Relaxed structures: CdZn5

In CdZn5, every Zn atom was replaced by Li, Mg or Hg. Each began in the structure of CdZn5, and the atoms and the lattice relaxed within its symmetry.

CdZn5 (P-62m), relaxed in PBEsol (VASP):
{"group": "P-62m", "cell": {"a": 4.892, "c": 4.43}, "sites": [["Cd", "1a", 0, 0, 0], ["Zn", "2c", "1/3", "2/3", 0], ["Zn", "3g", 0, 0.3603, 0.5]]}

CdZn5 (P-62m), relaxed in BEEF-vdW (VASP):
{"group": "P-62m", "cell": {"a": 5.144, "c": 4.505}, "sites": [["Cd", "1a", 0, 0, 0], ["Zn", "2c", "1/3", "2/3", 0], ["Zn", "3g", 0, 0.3664, 0.5]]}

CdLi5 (P-62m), relaxed in BEEF-vdW (VASP):
{"group": "P-62m", "cell": {"a": 5.141, "c": 4.921}, "sites": [["Cd", "1a", 0, 0, 0], ["Li", "2c", "1/3", "2/3", 0], ["Li", "3g", 0, 0.3241, 0.5]]}

CdLi5 (P-62m), relaxed in r2SCAN (VASP):
{"group": "P-62m", "cell": {"a": 5.133, "c": 4.902}, "sites": [["Cd", "1a", 0, 0, 0], ["Li", "2c", "1/3", "2/3", 0], ["Li", "3g", 0, 0.3183, 0.5]]}

CdMg5 (P-62m), relaxed in BEEF-vdW (VASP):
{"group": "P-62m", "cell": {"a": 5.502, "c": 5.15}, "sites": [["Cd", "1a", 0, 0, 0], ["Mg", "2c", "1/3", "2/3", 0], ["Mg", "3g", 0, 0.3311, 0.5]]}

CdMg5 (P-62m), relaxed in r2SCAN (VASP):
{"group": "P-62m", "cell": {"a": 5.445, "c": 5.067}, "sites": [["Cd", "1a", 0, 0, 0], ["Mg", "2c", "1/3", "2/3", 0], ["Mg", "3g", 0, 0.3278, 0.5]]}

CdHg5 (P-62m), unstable to distortion according to a learned potential, relaxed in PBEsol (VASP):
{"group": "P-62m", "cell": {"a": 5.605, "c": 5.075}, "sites": [["Cd", "1a", 0, 0, 0], ["Hg", "2c", "1/3", "2/3", 0], ["Hg", "3g", 0, 0.327, 0.5]]}

CdHg5 (P-62m), unstable to distortion according to a learned potential, relaxed in BEEF-vdW (VASP):
{"group": "P-62m", "cell": {"a": 6.452, "c": 5.87}, "sites": [["Cd", "1a", 0, 0, 0], ["Hg", "2c", "1/3", "2/3", 0], ["Hg", "3g", 0, 0.3268, 0.5]]}
